Relaxed crystal structures

Si2Sb2Te (P-6m2), relaxed in r2SCAN+rVV10:
{"group": "P-6m2", "cell": {"a": 4.128, "c": 8.936}, "sites": [["Si", "2g", 0, 0, 0.3712], ["Sb", "2h", "1/3", "2/3", 0.2408], ["Te", "1e", "2/3", "1/3", 0]]}

Si2Sb2Te (Cmc21), relaxed in r2SCAN+rVV10:
{"group": "Cmc2_1", "cell": {"a": 12.208, "b": 7.097, "c": 6.781}, "sites": [["Si", "8b", 0.1682, 0.1511, 0.28], ["Sb", "8b", 0.1499, 0.1963, 0.6626], ["Te", "4a", 0, 0.3163, 0.1389]]}

Si2Sb2Te (P3m1), relaxed in r2SCAN+rVV10:
{"group": "P3m1", "cell": {"a": 4.054, "c": 29.404}, "sites": [["Sb", "1a", 0, 0, 0], ["Si", "1b", "1/3", "2/3", 0.0397], ["Si", "1b", "1/3", "2/3", 0.1194], ["Si", "1c", "2/3", "1/3", 0.1428], ["Si", "1c", "2/3", "1/3", 0.223], ["Si", "1a", 0, 0, 0.2466], ["Si", "1a", 0, 0, 0.3262], ["Sb", "1b", "1/3", "2/3", 0.3662], ["Te", "1c", "2/3", "1/3", 0.4782], ["Sb", "1a", 0, 0, 0.5389], ["Te", "1b", "1/3", "2/3", 0.6097], ["Sb", "1c", "2/3", "1/3", 0.6799], ["Te", "1a", 0, 0, 0.741], ["Sb", "1b", "1/3", "2/3", 0.8453], ["Sb", "1c", "2/3", "1/3", 0.9003]]}

Si2Sb2Te (P2/c), relaxed in r2SCAN+rVV10:
{"group": "P2/c", "cell": {"a": 19.052, "b": 4.047, "c": 7.572, "beta": 96.23}, "sites": [["Si", "4g", 0.0366, 0.0151, 0.1349], ["Si", "4g", 0.1034, 0.5151, 0.153], ["Te", "4g", 0.1912, 0.4618, 0.4264], ["Sb", "4g", 0.3536, 0.2429, 0.7253], ["Sb", "4g", 0.4357, 0.2559, 0.0748]]}

Si2Sb2Te (P2/c), relaxed in r2SCAN+rVV10:
{"group": "P2/c", "cell": {"a": 70.834, "b": 4.059, "c": 7.634, "beta": 89.91}, "sites": [["Si", "4g", 0.0097, 0.0006, 0.1249], ["Si", "4g", 0.0279, 0.5007, 0.1246], ["Si", "4g", 0.0473, 0.4995, 0.3743], ["Si", "4g", 0.0654, -0.0006, 0.374], ["Si", "4g", 0.0848, -0.0035, 0.1237], ["Si", "4g", 0.103, 0.4954, 0.1233], ["Si", "4g", 0.1225, 0.5034, 0.373], ["Si", "4g", 0.1404, 1.004, 0.3729], ["Te", "4g", 0.1637, 0.0351, 0.1224], ["Te", "4g", 0.2089, 0.2572, 0.3835], ["Sb", "4g", 0.2329, 0.2456, 0.7166], ["Te", "4g", 0.2613, 0.252, 0.0311], ["Sb", "4g", 0.2892, 0.2493, 0.3558], ["Te", "4g", 0.3137, 0.2503, 0.6811], ["Sb", "4g", 0.3509, 0.25, 0.9881], ["Sb", "4g", 0.3728, 0.25, 0.3165], ["Sb", "4g", 0.4065, 0.25, 0.6261], ["Sb", "4g", 0.4283, 0.25, 0.9557], ["Sb", "4g", 0.4616, 0.25, 0.2652], ["Sb", "4g", 0.4834, 0.25, 0.5953]]}

Si2Sb2Te (P-3), relaxed in r2SCAN+rVV10:
{"group": "P-3", "cell": {"a": 7.665, "c": 39.841}, "sites": [["Si", "2c", 0, 0, 0.0296], ["Si", "6g", 0.5004, 0, 0.0295], ["Si", "2d", "2/3", "1/3", 0.0492], ["Si", "6g", 0.166, 0.3336, 0.0493], ["Si", "2d", "2/3", "1/3", 0.1078], ["Si", "6g", 0.1641, 0.3343, 0.1079], ["Sb", "2d", "1/3", "2/3", 0.1401], ["Sb", "6g", 0.3333, 0.1703, 0.1394], ["Te", "6g", 0.3173, -0.0097, 0.2345], ["Si", "2c", 0, 0, 0.2521], ["Sb", "2d", "1/3", "2/3", 0.2792], ["Sb", "2d", "2/3", "1/3", 0.279], ["Si", "2c", 0, 0, 0.31], ["Te", "6g", 0.3307, 0.3256, 0.326], ["Sb", "6g", 0.3473, -0.0014, 0.3872], ["Te", "2c", 0, 0, 0.4215], ["Sb", "2d", "1/3", "2/3", 0.4259], ["Sb", "2d", "2/3", "1/3", 0.4255], ["Sb", "6g", 0.3338, 0.3337, 0.4818]]}

Si2Sb2Te (P3m1), relaxed in r2SCAN+rVV10:
{"group": "P3m1", "cell": {"a": 4.078, "c": 9.635}, "sites": [["Si", "1a", 0, 0, 0], ["Si", "1b", "1/3", "2/3", 0.0696], ["Te", "1b", "1/3", "2/3", 0.3314], ["Sb", "1c", "2/3", "1/3", 0.5534], ["Sb", "1a", 0, 0, 0.7296]]}

SbSiTe2 (P-3m1), no spin, relaxed in r2SCAN+rVV10:
{"group": "P-3m1", "cell": {"a": 4.159, "c": 16.28}, "sites": [["Si", "2d", "1/3", "2/3", 0.0197], ["Te", "2d", "1/3", "2/3", 0.1753], ["Sb", "2c", 0, 0, 0.297], ["Te", "2d", "2/3", "1/3", 0.4056]]}

Si2Sb2Te (P21/c), relaxed in r2SCAN+rVV10:
{"group": "P2_1/c", "cell": {"a": 19.234, "b": 3.936, "c": 7.76, "beta": 91.82}, "sites": [["Si", "4e", 0.0346, 0.2499, 0.004], ["Si", "4e", 0.1038, 0.2501, 0.2593], ["Te", "4e", 0.1877, 0.7502, 0.2606], ["Sb", "4e", 0.3547, 0.0149, 0.5152], ["Sb", "4e", 0.4355, -0.0127, 0.8464]]}

Si2Sb2Te (P-3m1), no spin, relaxed in r2SCAN+rVV10:
{"group": "P-3m1", "cell": {"a": 4.045, "c": 115.787}, "sites": [["Si", "2d", "1/3", "2/3", 0.0031], ["Si", "2d", "1/3", "2/3", 0.0235], ["Si", "2c", 0, 0, 0.0297], ["Si", "2c", 0, 0, 0.05], ["Si", "2d", "2/3", "1/3", 0.0562], ["Si", "2d", "2/3", "1/3", 0.0766], ["Si", "2d", "1/3", "2/3", 0.0828], ["Si", "2d", "1/3", "2/3", 0.1031], ["Si", "2c", 0, 0, 0.1093], ["Si", "2c", 0, 0, 0.1297], ["Si", "2d", "2/3", "1/3", 0.1358], ["Si", "2d", "2/3", "1/3", 0.1561], ["Sb", "2d", "1/3", "2/3", 0.1663], ["Te", "2c", 0, 0, 0.195], ["Sb", "2d", "2/3", "1/3", 0.2105], ["Te", "2d", "1/3", "2/3", 0.2285], ["Sb", "2c", 0, 0, 0.2464], ["Te", "2d", "2/3", "1/3", 0.2619], ["Te", "2d", "1/3", "2/3", 0.2893], ["Sb", "2c", 0, 0, 0.3049], ["Te", "2d", "2/3", "1/3", 0.3229], ["Sb", "2d", "1/3", "2/3", 0.3408], ["Te", "2c", 0, 0, 0.3564], ["Sb", "2d", "2/3", "1/3", 0.3825], ["Sb", "2d", "1/3", "2/3", 0.3967], ["Sb", "2c", 0, 0, 0.4193], ["Sb", "2d", "2/3", "1/3", 0.4334], ["Sb", "2d", "1/3", "2/3", 0.4562], ["Sb", "2c", 0, 0, 0.4705], ["Sb", "2d", "2/3", "1/3", 0.4929]]}

Si2Sb2Te (P21/m), relaxed in r2SCAN+rVV10:
{"group": "P2_1/m", "cell": {"a": 11.66, "b": 3.982, "c": 12.721, "beta": 90.49}, "sites": [["Si", "2e", 0.0249, 0.25, 0.3423], ["Si", "2e", 0.6988, 0.25, 0.6954], ["Si", "2e", 0.8479, 0.25, 0.4265], ["Si", "2e", 0.8752, 0.25, 0.6096], ["Sb", "2e", 0.1935, 0.25, 0.8502], ["Sb", "2e", 0.2772, 0.25, 0.6369], ["Sb", "2e", 0.4964, 0.25, 0.9194], ["Sb", "2e", 0.9805, 0.25, 0.1427], ["Te", "2e", 0.4269, 0.25, 0.3625], ["Te", "2e", 0.7366, 0.25, 0.8892]]}
